Relaxed surfaces of LiCdAl2AgS5 (C222)

Miller indices refer to the conventional cell with roughly a = 5.6 Å, b = 26.8 Å, c = 5.6 Å. A slab's termination, or an adsorbate's site, needn't be the most stable one. Unless it was free, the lattice is the bulk crystal's, which may come from another functional.

A (010) slab (2 Ag, 4 Al, 2 Cd, 2 Li and 10 S atoms), relaxed in r2SCAN+rVV10 with the first 8 atoms held:
20
Lattice="5.5604 0 0 0 5.6654 0 0 0 26.4533" pbc="T T F"
S 4.208 1.648 11.302
S 1.353 4.018 11.302
Ag 0 0 12.645
Al 2.78 2.833 12.59
S 1.645 1.416 13.926
S 3.916 4.249 13.926
Ag 0 2.833 15.206
Al 2.78 0 15.261
Li 0 0 7.301
Li 2.78 2.833 7.502
S 1.217 1.493 8.567
S 4.343 4.172 8.567
Al 0 2.833 9.912
Cd 2.78 0 9.951
S 4.172 1.198 16.497
S 1.388 4.468 16.497
Al 0 0 17.95
Cd 2.78 2.833 18.213
S 1.011 1.487 19.211
S 4.549 4.179 19.211

A (061) slab (12 Ag, 24 Al, 12 Cd, 12 Li and 60 S atoms), relaxed in r2SCAN+rVV10 with the first 42 atoms held:
120
Lattice="11.3307 0 0 -2.8327 21.4289 0 0 0 24.871" pbc="T T F"
Li 0 4.329 10.69
Li 5.665 4.329 10.69
Cd 0 0.496 11.014
Cd 5.665 0.496 11.014
S 1.496 2.475 10.991
S 7.162 2.475 10.991
S -1.185 19.907 11.242
S 4.48 19.907 11.242
S -1.416 15.927 11.403
S 4.249 15.927 11.403
Ag 2.833 18.011 11.439
Ag 8.498 18.011 11.439
Al 2.833 14.205 11.73
Al 8.498 14.205 11.73
S 4.018 12.285 11.837
S 9.683 12.285 11.837
Al 2.833 10.317 12.122
Al 8.498 10.317 12.122
S 4.169 8.558 12.305
S 9.835 8.558 12.305
Li 2.833 6.493 12.436
Li 8.498 6.493 12.436
S 4.169 4.427 12.566
S 9.835 4.427 12.566
Al 2.833 2.668 12.749
Al 8.498 2.668 12.749
S 4.018 0.701 13.034
S 9.683 0.701 13.034
Al 0 20.209 13.141
Al 5.665 20.209 13.141
Ag 0 16.404 13.432
Ag 5.665 16.404 13.432
S 1.416 18.487 13.468
S 7.082 18.487 13.468
S 1.648 14.507 13.629
S 7.313 14.507 13.629
S 1.496 10.511 13.88
S 7.162 10.511 13.88
Cd 0 12.49 13.857
Cd 5.665 12.49 13.857
Li 0 8.657 14.181
Li 5.665 8.657 14.181
Li 8.368 21.136 7.341
S -1.469 11.471 7.499
S 4.191 11.478 7.507
S -1.243 19.658 7.5
S 4.354 19.825 7.507
S -1.095 15.585 7.693
S 4.538 15.618 7.683
Cd 3.304 17.729 8.071
Cd 8.93 17.604 8.181
S 4.105 7.929 8.292
S 9.78 7.93 8.289
Ag 3.22 13.602 8.337
Ag 8.882 13.583 8.342
S 9.921 4.309 8.647
Al 3.245 9.946 8.638
Al 8.915 9.945 8.637
S 4.264 4.316 8.662
S 4.222 0.168 9.035
S 9.802 0.214 9.078
Li 8.654 2.38 9.141
Al 3.158 6.046 9.135
Al 8.826 6.049 9.122
Li 3.141 2.304 9.223
Al 5.641 19.838 9.236
Al 0.077 19.866 9.272
S 1.172 17.807 9.514
S 6.808 17.817 9.536
Ag -0.303 12.069 9.65
Ag 5.372 12.08 9.646
Al -0.003 15.825 9.592
Al 5.629 15.822 9.579
S 1.376 14.062 9.986
S 7.04 14.079 9.977
S 1.625 10.268 10.134
S 7.291 10.262 10.131
Cd 0.054 8.243 10.366
Cd 5.717 8.236 10.362
S 1.467 6.219 10.497
S 7.141 6.217 10.491
S 1.479 6.769 14.382
S 7.133 6.766 14.374
Cd 5.722 4.74 14.502
Cd 0.054 4.751 14.505
S 1.627 2.725 14.739
S 7.293 2.715 14.739
S -1.455 20.348 14.887
S 4.207 20.339 14.893
Ag 5.359 0.907 15.223
Ag 11.04 0.914 15.223
S 3.974 16.598 15.333
Al 2.797 18.594 15.292
Al 8.495 18.588 15.28
S -1.66 16.607 15.358
Li 8.806 10.683 15.648
Al 8.574 14.548 15.599
Al 2.807 14.577 15.635
Al 3.166 6.936 15.748
Al 8.825 6.942 15.734
Li 2.991 10.604 15.731
S -1.443 12.817 15.836
S 4.136 12.772 15.792
Al 3.25 3.036 16.233
Al 8.915 3.041 16.232
S 4.26 8.677 16.226
S 9.93 8.672 16.206
Ag 0.387 20.811 16.54
Ag 6.049 20.833 16.526
S 4.117 5.053 16.58
S 9.773 5.06 16.576
Cd 6.095 16.811 16.69
Cd 0.471 16.687 16.801
S 1.708 18.796 17.19
S 7.401 18.829 17.177
S 4.191 1.506 17.371
S 9.866 1.515 17.367
S 1.522 14.591 17.366
S 7.253 14.757 17.371
Li 5.53 13.284 17.532

A (101) slab (12 Ag, 24 Al, 12 Cd, 12 Li and 60 S atoms), relaxed in r2SCAN+rVV10:
120
Lattice="7.9382 0 0 0 26.9023 0 0 0 24.6983" pbc="T T F"
S 1.774 6.518 6.823
S 2.254 17.431 6.809
S 6.23 22.976 6.886
S 2.254 11.895 7.23
S 5.933 11.981 7.221
S 6.149 0.686 7.367
S 2.14 1.769 7.437
S 5.827 17.72 7.403
S 1.979 22.888 7.501
S 6.127 6.685 7.567
Li 3.849 0.28 7.666
Cd 0.167 16.557 7.818
Li 0.476 0.208 7.91
Ag 3.796 5.623 7.851
Al 0.141 5.663 7.93
Cd 0.109 10.898 7.917
Al 4.122 10.971 7.85
Al 3.946 16.576 7.902
Ag 4.291 21.952 7.912
Al 7.907 22.13 7.94
Cd 6.062 25.156 8.252
Ag 2.141 18.662 9.012
S 7.925 20.143 9.016
Ag 1.947 7.605 9.068
S 4.045 9.206 9.219
Li 2.042 13.4 9.223
S 4.002 14.858 9.213
Cd 5.962 2.213 9.273
S 0.094 3.95 9.346
Li 6.029 13.426 9.284
Al 6.036 18.942 9.32
Al 2.048 2.628 9.393
Al 5.935 7.931 9.402
Al 2.123 24.194 9.351
S 3.867 25.51 9.427
S 0.087 14.793 9.479
S 4.154 20.117 9.581
S 0.236 25.281 9.635
S 3.938 3.952 9.685
S 7.851 9.133 9.687
S 6.201 17.547 11.113
S 1.915 1.322 11.228
S 1.802 11.941 11.161
S 6.094 11.925 11.239
Ag 7.84 21.513 11.187
S 2.148 22.684 11.154
S 5.743 6.745 11.319
Al 0.04 16.064 11.33
S 1.824 17.548 11.328
Ag 7.871 5.383 11.402
Cd 4.024 16.114 11.442
Al 4.024 21.464 11.428
S 5.766 22.849 11.364
Al 3.988 5.338 11.451
S 2.138 6.647 11.482
Cd 3.94 10.693 11.48
Al 7.929 10.657 11.468
Li 3.965 26.821 11.471
Li 7.922 26.779 11.484
S 5.984 1.306 11.621
S 7.871 14.758 13.077
Li 5.933 13.328 13.215
Li 1.952 13.37 13.227
Al 1.929 18.79 13.247
S 3.779 20.098 13.217
Cd 1.976 24.144 13.218
Al 5.925 24.109 13.23
Cd 1.892 2.663 13.257
Al 1.893 8.013 13.27
S 0.151 9.398 13.334
Ag 5.983 18.834 13.296
Al 5.876 2.613 13.369
S 4.092 4.096 13.37
S 0.173 20.196 13.379
Ag 6.015 8.062 13.511
S 3.769 9.233 13.545
S 4.001 14.773 13.471
S 4.114 25.392 13.538
S 7.76 25.376 13.459
S 7.653 4.096 13.586
S 1.978 17.404 15.014
S 6.004 22.584 15.012
S 1.763 6.666 15.117
S 5.681 11.83 15.064
S 5.83 1.342 15.22
Al 3.794 10.743 15.347
S 2.049 12.059 15.272
Al 3.869 16.079 15.305
Al 7.92 21.382 15.296
Al 7.818 5.491 15.379
Cd 7.893 15.664 15.425
S 5.823 17.401 15.353
Li 7.826 26.877 15.414
S 1.915 1.406 15.485
S 1.872 22.658 15.48
Li 3.874 26.851 15.475
Ag 3.969 21.056 15.631
Ag 3.776 5.211 15.686
S 5.93 6.692 15.683
Cd 7.793 11.704 16.446
Al 1.97 3.125 16.796
Ag 1.625 8.501 16.786
Al 5.947 8.679 16.758
Li 5.441 13.659 16.788
Ag 2.12 19.074 16.847
Al 5.776 19.114 16.768
Cd 5.807 24.349 16.781
Al 1.795 24.422 16.848
Cd 5.75 3.106 16.88
Li 2.067 13.731 17.032
S 7.728 20.136 17.131
S 3.937 9.437 17.197
S 0.09 4.269 17.295
S 7.706 14.138 17.332
S 3.777 15.22 17.261
S 3.662 25.346 17.468
S 7.922 25.432 17.477
S 7.625 9.525 17.813
S 3.663 3.979 17.889
S 4.142 19.969 17.875

A (021) slab (6 Ag, 12 Al, 6 Cd, 6 Li and 30 S atoms), relaxed in r2SCAN+rVV10 with the first 29 atoms held:
60
Lattice="5.6654 0 0 -2.8327 14.5551 0 0 0 30.7943" pbc="T T F"
Cd 0 1.394 11.813
S 1.337 11.618 11.952
Ag 2.833 7.399 12.339
S 1.648 3.274 12.58
Li 0 13.493 12.828
S -1.185 9.157 13.076
Ag 0 5.032 13.317
S 4.169 0.813 13.704
Cd 2.833 11.037 13.843
S 1.416 6.844 14.348
Al 2.833 2.444 14.387
S -1.337 12.784 14.772
Al 0 8.511 14.887
S 4.018 4.307 15.08
Li 0 0 15.397
S 1.185 10.248 15.714
Al 2.833 6.044 15.907
S 1.496 1.771 16.022
S -1.416 7.711 16.447
Al 0 12.111 16.408
Cd 0 3.518 16.951
S 1.337 13.742 17.09
Ag 2.833 9.523 17.477
S 1.648 5.398 17.719
Li 2.833 1.062 17.966
S -1.185 11.281 18.214
Ag 0 7.156 18.456
S 4.169 2.937 18.843
Cd 2.833 13.161 18.982
S -0.882 7.017 7.766
Ag 2.95 5.571 8.034
Li -0.313 12.003 8.287
S 1.389 13.487 8.344
S 1.262 4.367 9.151
Cd 3.274 8.371 9.254
Al 3.161 0.255 9.645
Al 0.023 6.187 9.657
S -1.413 10.578 9.721
S 4.118 2.254 9.833
Li 2.682 12.43 10.144
S 1.127 8.04 10.524
Al 2.811 3.845 10.752
S -1.366 14.156 10.844
S 4.217 5.565 11.263
Al 0.025 9.971 11.33
S 1.381 9.007 19.483
Al 2.864 4.566 19.569
S 1.433 0.428 19.784
Al -0.009 10.727 20.077
S 3.994 6.522 20.252
Li -0.095 2.092 20.819
S 1.23 12.382 20.896
S 1.523 3.904 21.147
Al 2.838 8.342 21.119
Al 0.246 14.435 21.146
Cd 0.456 6.011 21.62
S -1.611 10.192 21.596
S 4.104 1.171 22.406
Ag 0.081 8.999 22.722
S 1.906 7.554 22.991
